Relaxed structures from a DFT study of interstitial C at the 1/2⟨111⟩ 71° mixed dislocation in Mo (Im-3m)

They can include metastable forms and reference structures, such as a clean host or a free molecule. Learned potentials proposed many of the starting structures, and made any amorphous part.

The defect in the dipole's cell (CMo609), relaxed in PBEsol with the first 417 atoms held:
610
Lattice="37.2058 0 -0.4518 1.2365 31.0146 0.4354 0 0 8.1315" pbc="T T T"
Mo 36.503 13.11 -0.17
Mo 28.993 4.07 -0.117
Mo 36.82 4.25 -0.085
Mo 21.181 4.267 -0.144
Mo 25.13 6.333 -0.12
Mo 32.86 6.316 -0.112
Mo 17.371 6.608 -0.111
Mo 28.992 8.49 -0.117
Mo 36.648 8.634 -0.127
Mo 21.357 8.67 -0.1
Mo 32.789 10.741 -0.128
Mo 25.204 10.775 -0.101
Mo 28.992 12.929 -0.115
Mo 21.506 13.174 -0.055
Mo 13.905 9.036 0.001
Mo 17.725 11.089 -0.047
Mo 14.124 13.567 0.037
Mo 17.855 15.637 0.018
Mo 10.41 11.468 0.111
Mo 10.399 15.875 0.106
Mo 6.924 9.01 0.228
Mo 6.688 13.537 0.182
Mo 2.95 15.581 0.2
Mo 3.434 6.584 0.337
Mo 3.089 11.046 0.273
Mo 3.693 2.279 0.429
Mo 7.634 4.643 0.438
Mo 7.77 0.3 0.521
Mo 15.705 0.194 0.643
Mo 11.747 2.535 0.604
Mo 19.779 2.158 0.719
Mo 15.888 4.507 0.737
Mo 11.963 6.821 0.708
Mo 35.569 2.031 0.842
Mo 31.592 4.093 0.797
Mo 23.794 4.17 0.767
Mo 27.705 6.286 0.785
Mo 35.445 6.386 0.794
Mo 19.969 6.503 0.786
Mo 31.546 8.502 0.784
Mo 23.896 8.584 0.795
Mo 16.336 8.886 0.841
Mo 27.727 10.72 0.792
Mo 35.31 10.815 0.764
Mo 20.198 10.967 0.831
Mo 31.505 12.939 0.774
Mo 23.987 13.062 0.827
Mo 16.582 13.432 0.902
Mo 20.321 15.509 0.894
Mo 5.072 28.987 0.946
Mo 9.275 9.206 1.041
Mo 12.848 11.391 0.952
Mo 9.16 13.642 1.036
Mo 12.898 15.846 0.98
Mo 16.654 17.957 0.961
Mo 9.136 18.08 1.014
Mo 5.331 20.204 1.024
Mo 12.914 20.298 0.997
Mo 16.745 22.435 0.993
Mo 9.094 22.517 1.004
Mo 5.196 24.632 0.994
Mo 12.935 24.733 1.003
Mo 16.847 26.849 1.021
Mo 9.049 26.926 0.991
Mo 12.955 29.146 1.013
Mo 5.542 11.198 1.137
Mo 5.418 15.718 1.07
Mo 6.079 6.699 1.244
Mo 1.978 8.735 1.219
Mo 1.771 13.242 1.159
Mo 2.253 4.361 1.279
Mo 2.436 0.066 1.365
Mo 6.379 2.417 1.367
Mo 10.411 0.344 1.469
Mo 10.405 4.759 1.465
Mo 18.37 0.067 1.57
Mo 22.428 2.039 1.639
Mo 14.434 2.425 1.569
Mo 37.691 15.438 1.589
Mo 26.396 4.1 1.68
Mo 34.199 4.157 1.712
Mo 18.549 4.379 1.656
Mo 30.28 6.28 1.691
Mo 22.553 6.41 1.687
Mo 14.726 6.717 1.691
Mo 26.442 8.519 1.693
Mo 34.1 8.553 1.686
Mo 18.83 8.77 1.719
Mo 30.258 10.707 1.687
Mo 22.694 10.862 1.719
Mo 26.483 12.975 1.71
Mo 34.012 13.005 1.66
Mo 15.277 11.234 1.798
Mo 19.039 13.299 1.776
Mo 22.786 15.382 1.77
Mo 19.135 17.845 1.843
Mo 11.562 9.219 1.891
Mo 11.65 13.653 1.893
Mo 7.902 15.827 1.942
Mo 15.384 15.757 1.855
Mo 11.649 18.09 1.903
Mo 15.437 20.244 1.889
Mo 7.852 20.278 1.916
Mo 19.283 22.349 1.888
Mo 3.993 22.384 1.915
Mo 11.648 22.529 1.905
Mo 7.78 24.703 1.9
Mo 15.511 24.686 1.909
Mo 3.821 26.769 1.873
Mo 19.46 26.752 1.932
Mo 11.648 26.949 1.905
Mo 7.714 29.086 1.871
Mo 15.577 29.082 1.937
Mo 7.973 11.368 1.982
Mo 4.231 13.387 2.03
Mo 4.138 17.908 1.959
Mo 0.83 6.478 2.149
Mo 4.482 8.855 2.097
Mo 0.609 10.919 2.105
Mo 1.02 2.149 2.216
Mo 4.919 4.491 2.198
Mo 8.834 6.815 2.218
Mo 5.109 0.192 2.293
Mo 9.07 2.532 2.331
Mo 13.05 0.301 2.416
Mo 17.114 2.289 2.507
Mo 13.177 4.653 2.495
Mo 36.503 13.11 2.54
Mo 28.993 4.07 2.593
Mo 36.82 4.25 2.625
Mo 21.181 4.267 2.567
Mo 25.13 6.333 2.59
Mo 32.86 6.316 2.599
Mo 17.371 6.608 2.6
Mo 28.992 8.49 2.594
Mo 36.648 8.634 2.584
Mo 21.357 8.67 2.61
Mo 32.789 10.741 2.583
Mo 25.204 10.775 2.61
Mo 28.992 12.929 2.596
Mo 13.905 9.036 2.712
Mo 17.725 11.089 2.663
Mo 21.506 13.174 2.656
Mo 14.124 13.567 2.748
Mo 17.855 15.637 2.729
Mo 10.41 11.467 2.822
Mo 10.399 15.875 2.816
Mo 6.629 18.014 2.839
Mo 14.158 18.044 2.789
Mo 17.947 20.157 2.78
Mo 10.383 20.311 2.812
Mo 6.541 22.465 2.813
Mo 14.199 22.5 2.805
Mo 18.088 24.609 2.811
Mo 10.36 24.739 2.807
Mo 6.441 26.862 2.786
Mo 14.244 26.919 2.819
Mo 10.339 29.147 2.796
Mo 6.924 9.01 2.939
Mo 6.688 13.537 2.893
Mo 2.95 15.581 2.911
Mo 18.212 28.98 2.86
Mo 3.434 6.584 3.047
Mo 3.089 11.046 2.983
Mo 3.693 2.279 3.139
Mo 7.634 4.643 3.148
Mo 7.77 0.3 3.232
Mo 11.747 2.535 3.315
Mo 15.705 0.194 3.353
Mo 19.779 2.158 3.43
Mo 15.888 4.507 3.448
Mo 11.963 6.821 3.419
Mo 31.592 4.093 3.508
Mo 23.794 4.17 3.477
Mo 27.705 6.286 3.495
Mo 35.445 6.386 3.505
Mo 19.969 6.503 3.497
Mo 31.546 8.502 3.495
Mo 23.896 8.584 3.505
Mo 27.727 10.72 3.502
Mo 35.31 10.815 3.475
Mo 20.198 10.967 3.542
Mo 31.505 12.939 3.485
Mo 23.987 13.062 3.537
Mo 35.569 2.031 3.553
Mo 16.336 8.886 3.552
Mo 16.582 13.432 3.612
Mo 20.321 15.509 3.605
Mo 12.848 11.391 3.662
Mo 9.16 13.642 3.746
Mo 12.898 15.846 3.691
Mo 16.654 17.957 3.672
Mo 9.136 18.08 3.725
Mo 5.331 20.204 3.735
Mo 12.914 20.298 3.707
Mo 16.745 22.435 3.704
Mo 9.094 22.517 3.714
Mo 5.196 24.632 3.704
Mo 12.935 24.733 3.714
Mo 16.847 26.849 3.732
Mo 9.049 26.926 3.701
Mo 5.072 28.987 3.657
Mo 12.955 29.146 3.724
Mo 9.274 9.205 3.752
Mo 5.542 11.198 3.848
Mo 5.418 15.718 3.78
Mo 1.978 8.735 3.929
Mo 1.771 13.242 3.869
Mo 2.253 4.361 3.99
Mo 6.079 6.699 3.954
Mo 2.436 0.066 4.075
Mo 6.379 2.417 4.078
Mo 10.411 0.344 4.179
Mo 10.405 4.759 4.176
Mo 18.37 0.067 4.28
Mo 22.428 2.039 4.349
Mo 14.434 2.425 4.279
Mo 37.691 15.438 4.299
Mo 26.396 4.1 4.39
Mo 34.199 4.157 4.423
Mo 18.549 4.379 4.367
Mo 30.28 6.28 4.402
Mo 22.553 6.41 4.398
Mo 14.726 6.717 4.402
Mo 26.442 8.519 4.404
Mo 34.1 8.553 4.396
Mo 18.83 8.77 4.429
Mo 30.258 10.707 4.397
Mo 22.694 10.862 4.429
Mo 26.483 12.975 4.42
Mo 34.012 13.005 4.37
Mo 15.277 11.234 4.509
Mo 19.039 13.299 4.487
Mo 22.786 15.382 4.48
Mo 11.562 9.219 4.602
Mo 11.65 13.653 4.603
Mo 15.384 15.757 4.565
Mo 19.135 17.845 4.553
Mo 11.649 18.09 4.613
Mo 15.437 20.244 4.6
Mo 7.852 20.278 4.627
Mo 19.283 22.349 4.599
Mo 3.993 22.384 4.626
Mo 11.648 22.529 4.616
Mo 7.78 24.703 4.61
Mo 15.511 24.686 4.619
Mo 3.821 26.769 4.584
Mo 19.46 26.752 4.642
Mo 11.648 26.949 4.616
Mo 7.714 29.086 4.581
Mo 15.577 29.082 4.647
Mo 7.973 11.368 4.693
Mo 4.231 13.387 4.741
Mo 7.902 15.827 4.653
Mo 4.138 17.908 4.669
Mo 4.482 8.855 4.808
Mo 0.609 10.919 4.816
Mo 1.02 2.149 4.926
Mo 4.919 4.491 4.909
Mo 0.83 6.478 4.86
Mo 8.834 6.815 4.928
Mo 5.109 0.192 5.004
Mo 9.07 2.532 5.041
Mo 13.05 0.301 5.126
Mo 17.114 2.289 5.218
Mo 13.177 4.653 5.205
Mo 28.993 4.07 5.304
Mo 36.82 4.25 5.336
Mo 21.181 4.267 5.277
Mo 25.13 6.333 5.301
Mo 32.86 6.316 5.309
Mo 17.371 6.608 5.31
Mo 28.992 8.49 5.304
Mo 36.648 8.634 5.294
Mo 21.357 8.67 5.321
Mo 32.788 10.741 5.293
Mo 25.204 10.775 5.32
Mo 28.992 12.929 5.307
Mo 36.503 13.11 5.251
Mo 13.905 9.036 5.422
Mo 17.725 11.089 5.374
Mo 21.506 13.174 5.366
Mo 17.855 15.637 5.439
Mo 10.41 11.467 5.532
Mo 14.124 13.567 5.459
Mo 10.399 15.875 5.527
Mo 14.158 18.044 5.5
Mo 17.947 20.157 5.49
Mo 10.383 20.311 5.522
Mo 6.541 22.465 5.524
Mo 14.199 22.5 5.516
Mo 18.088 24.609 5.522
Mo 10.36 24.739 5.518
Mo 6.441 26.862 5.497
Mo 14.244 26.919 5.529
Mo 10.339 29.147 5.507
Mo 6.924 9.01 5.649
Mo 6.688 13.537 5.603
Mo 2.95 15.581 5.621
Mo 6.629 18.014 5.55
Mo 18.212 28.98 5.57
Mo 3.089 11.046 5.694
Mo 3.693 2.279 5.85
Mo 3.434 6.584 5.758
Mo 7.77 0.3 5.942
Mo 7.634 4.642 5.859
Mo 11.747 2.535 6.025
Mo 15.705 0.194 6.064
Mo 19.779 2.158 6.14
Mo 11.963 6.821 6.129
Mo 31.592 4.093 6.218
Mo 23.794 4.17 6.188
Mo 15.888 4.507 6.158
Mo 27.705 6.286 6.206
Mo 35.445 6.386 6.215
Mo 19.969 6.503 6.207
Mo 31.546 8.502 6.205
Mo 23.896 8.584 6.216
Mo 27.727 10.72 6.213
Mo 35.31 10.815 6.185
Mo 31.505 12.939 6.195
Mo 23.987 13.062 6.248
Mo 35.569 2.031 6.263
Mo 16.336 8.886 6.262
Mo 20.198 10.967 6.252
Mo 16.582 13.432 6.323
Mo 20.321 15.509 6.315
Mo 12.848 11.39 6.373
Mo 12.898 15.846 6.401
Mo 16.654 17.957 6.382
Mo 9.136 18.08 6.435
Mo 5.331 20.204 6.445
Mo 12.914 20.298 6.418
Mo 16.745 22.435 6.415
Mo 9.094 22.517 6.425
Mo 5.196 24.632 6.415
Mo 12.935 24.733 6.424
Mo 16.847 26.849 6.442
Mo 9.049 26.926 6.412
Mo 5.072 28.987 6.367
Mo 12.955 29.146 6.434
Mo 9.274 9.206 6.463
Mo 9.16 13.642 6.457
Mo 5.418 15.718 6.491
Mo 1.978 8.735 6.64
Mo 5.542 11.198 6.558
Mo 1.771 13.242 6.58
Mo 2.253 4.361 6.7
Mo 6.079 6.699 6.665
Mo 2.436 0.066 6.786
Mo 6.379 2.417 6.789
Mo 10.411 0.344 6.89
Mo 10.405 4.758 6.887
Mo 18.37 0.067 6.991
Mo 14.434 2.425 6.99
Mo 37.691 15.438 7.009
Mo 22.428 2.039 7.06
Mo 26.396 4.1 7.101
Mo 34.199 4.157 7.134
Mo 18.549 4.379 7.078
Mo 30.28 6.28 7.113
Mo 22.553 6.41 7.109
Mo 14.726 6.717 7.113
Mo 26.442 8.519 7.115
Mo 34.1 8.553 7.107
Mo 18.83 8.77 7.14
Mo 30.258 10.707 7.108
Mo 22.694 10.862 7.14
Mo 26.483 12.975 7.131
Mo 34.012 13.005 7.081
Mo 15.277 11.234 7.22
Mo 19.039 13.299 7.198
Mo 22.786 15.382 7.191
Mo 11.562 9.219 7.313
Mo 11.65 13.653 7.314
Mo 15.384 15.757 7.276
Mo 19.135 17.845 7.264
Mo 11.649 18.09 7.324
Mo 15.437 20.244 7.311
Mo 7.852 20.278 7.338
Mo 19.283 22.349 7.31
Mo 3.993 22.384 7.337
Mo 11.648 22.529 7.327
Mo 7.78 24.703 7.321
Mo 15.511 24.686 7.33
Mo 3.821 26.769 7.295
Mo 11.648 26.949 7.327
Mo 7.714 29.086 7.292
Mo 7.973 11.368 7.404
Mo 7.902 15.827 7.364
Mo 4.138 17.908 7.38
Mo 19.46 26.752 7.353
Mo 15.577 29.082 7.358
Mo 4.482 8.855 7.519
Mo 0.609 10.919 7.527
Mo 4.231 13.387 7.452
Mo 1.02 2.149 7.637
Mo 4.919 4.491 7.62
Mo 0.83 6.478 7.571
Mo 8.834 6.815 7.639
Mo 5.109 0.192 7.715
Mo 13.05 0.301 7.837
Mo 9.07 2.532 7.752
Mo 17.114 2.289 7.929
Mo 13.177 4.653 7.916
Mo 14.158 18.044 8.211
Mo 17.947 20.157 8.201
Mo 10.383 20.311 8.233
Mo 6.541 22.465 8.235
Mo 14.199 22.5 8.227
Mo 18.088 24.609 8.233
Mo 10.36 24.739 8.229
Mo 6.441 26.862 8.208
Mo 14.244 26.919 8.24
Mo 10.339 29.147 8.218
Mo 6.629 18.014 8.261
Mo 18.212 28.98 8.281
Mo 32.738 15.194 -0.155
Mo 25.063 1.938 -0.147
Mo 32.927 1.933 -0.084
Mo 25.258 15.262 -0.065
Mo 21.602 17.719 0.014
Mo 25.362 19.785 -0.001
Mo 21.805 22.246 0.077
Mo 25.874 24.299 0.117
Mo 22.087 26.641 0.141
Mo 26.2 28.598 0.234
Mo 22.271 30.953 0.222
C 30.237 23.849 0.329
Mo 30.236 26.184 0.324
Mo 30.23 30.673 0.32
Mo 34.268 28.606 0.406
Mo 38.205 30.953 0.421
Mo 34.6 24.318 0.525
Mo 35.102 19.819 0.643
Mo 35.221 15.3 0.718
Mo 31.381 21.85 0.739
Mo 27.685 1.874 0.777
Mo 27.743 15.174 0.809
Mo 31.479 17.382 0.751
Mo 27.794 19.633 0.844
Mo 24.06 17.583 0.889
Mo 20.44 20.05 0.96
Mo 24.292 22.127 0.962
Mo 1.462 22.281 1.015
Mo 20.667 24.515 1.008
Mo 1.187 26.658 0.952
Mo 1.665 17.774 1.08
Mo 24.742 26.51 1.077
Mo 20.86 28.861 1.073
Mo 28.894 28.49 1.197
Mo 24.936 30.825 1.152
Mo 28.417 24.198 1.272
Mo 33.01 26.367 1.3
Mo 36.951 28.739 1.348
Mo 32.871 30.718 1.259
Mo 37.215 24.433 1.437
Mo 37.554 19.97 1.51
Mo 33.738 22.011 1.549
Mo 33.951 17.482 1.604
Mo 30.302 1.874 1.701
Mo 30.241 15.146 1.683
Mo 30.232 19.567 1.674
Mo 26.518 17.452 1.754
Mo 22.912 19.926 1.841
Mo 26.721 21.967 1.803
Mo 23.253 24.41 1.916
Mo 23.522 28.732 2.003
Mo 31.562 24.239 2.14
Mo 27.42 26.413 2.071
Mo 31.56 28.477 2.145
Mo 27.588 30.722 2.09
Mo 35.534 30.827 2.199
Mo 35.729 26.527 2.284
Mo 36.17 22.158 2.39
Mo 36.41 17.63 2.465
Mo 32.667 19.657 2.505
Mo 25.064 1.936 2.564
Mo 32.926 1.932 2.625
Mo 32.737 15.193 2.555
Mo 25.258 15.261 2.645
Mo 28.994 17.368 2.607
Mo 29.076 21.788 2.638
Mo 21.602 17.718 2.724
Mo 25.357 19.774 2.709
Mo 2.417 28.87 2.731
Mo 2.829 20.098 2.843
Mo 21.802 22.247 2.789
Mo 2.608 24.541 2.795
Mo 25.851 24.296 2.871
Mo 22.087 26.64 2.854
Mo 22.27 30.953 2.933
Mo 30.183 26.298 3.047
Mo 26.199 28.6 2.956
Mo 30.23 30.679 3.028
Mo 34.261 28.599 3.106
Mo 38.205 30.952 3.131
Mo 34.549 24.311 3.224
Mo 35.222 15.3 3.428
Mo 35.103 19.809 3.355
Mo 31.39 21.823 3.449
Mo 27.685 1.874 3.488
Mo 27.743 15.173 3.52
Mo 31.48 17.379 3.461
Mo 27.794 19.625 3.55
Mo 24.061 17.584 3.6
Mo 20.44 20.05 3.67
Mo 24.29 22.124 3.671
Mo 1.464 22.281 3.725
Mo 20.665 24.515 3.719
Mo 1.185 26.658 3.661
Mo 1.665 17.775 3.791
Mo 24.741 26.514 3.792
Mo 20.86 28.861 3.784
Mo 28.68 24.204 3.884
Mo 28.891 28.496 3.918
Mo 24.935 30.825 3.864
Mo 33.002 26.357 3.991
Mo 32.87 30.718 3.968
Mo 37.222 24.433 4.14
Mo 36.952 28.742 4.058
Mo 37.557 19.968 4.219
Mo 33.951 17.48 4.314
Mo 33.74 21.986 4.267
Mo 30.301 1.873 4.411
Mo 30.241 15.147 4.393
Mo 30.231 19.558 4.389
Mo 26.52 17.45 4.465
Mo 26.712 21.958 4.501
Mo 22.911 19.925 4.554
Mo 23.254 24.409 4.634
Mo 23.523 28.733 4.715
Mo 27.469 26.344 4.785
Mo 27.592 30.717 4.804
Mo 31.806 24.211 4.899
Mo 31.573 28.5 4.855
Mo 35.533 30.826 4.908
Mo 35.733 26.529 4.981
Mo 36.173 22.156 5.099
Mo 36.41 17.629 5.177
Mo 32.668 19.646 5.225
Mo 25.063 1.937 5.275
Mo 32.925 1.932 5.336
Mo 32.738 15.193 5.266
Mo 28.992 17.369 5.32
Mo 29.053 21.814 5.329
Mo 25.258 15.262 5.356
Mo 21.603 17.719 5.435
Mo 25.36 19.774 5.419
Mo 2.416 28.87 5.442
Mo 21.804 22.246 5.498
Mo 25.927 24.292 5.55
Mo 2.611 24.541 5.507
Mo 2.829 20.098 5.555
Mo 22.089 26.641 5.564
Mo 22.271 30.952 5.643
Mo 30.287 26.301 5.728
Mo 26.208 28.591 5.666
Mo 30.23 30.679 5.743
Mo 34.269 28.608 5.816
Mo 38.206 30.954 5.841
Mo 34.621 24.315 5.905
Mo 35.222 15.3 6.139
Mo 35.106 19.809 6.064
Mo 31.37 21.804 6.139
Mo 27.684 1.876 6.198
Mo 27.744 15.173 6.23
Mo 31.478 17.379 6.174
Mo 24.06 17.585 6.312
Mo 27.796 19.637 6.272
Mo 20.44 20.05 6.381
Mo 24.295 22.127 6.38
Mo 1.465 22.282 6.435
Mo 20.668 24.515 6.43
Mo 1.187 26.657 6.371
Mo 1.666 17.774 6.501
Mo 24.746 26.511 6.489
Mo 20.859 28.862 6.495
Mo 28.942 24.236 6.642
Mo 28.903 28.474 6.628
Mo 24.934 30.826 6.573
Mo 33.051 26.422 6.705
Mo 32.874 30.723 6.681
Mo 36.953 28.741 6.77
Mo 37.556 19.969 6.931
Mo 37.223 24.434 6.856
Mo 33.952 17.481 7.025
Mo 33.733 21.991 6.965
Mo 30.301 1.872 7.122
Mo 30.241 15.147 7.104
Mo 30.23 19.569 7.103
Mo 26.519 17.453 7.175
Mo 26.717 21.986 7.222
Mo 22.914 19.927 7.263
Mo 23.262 24.409 7.336
Mo 23.524 28.73 7.424
Mo 32.055 24.205 7.514
Mo 27.461 26.356 7.476
Mo 27.591 30.717 7.512
Mo 31.57 28.494 7.577
Mo 35.532 30.826 7.62
Mo 35.733 26.526 7.697
Mo 36.172 22.158 7.808
Mo 36.411 17.628 7.889
Mo 32.668 19.653 7.931
Mo 28.993 17.371 8.03
Mo 29.071 21.848 8.039
Mo 2.61 24.541 8.217
Mo 2.417 28.87 8.152
Mo 2.829 20.098 8.265
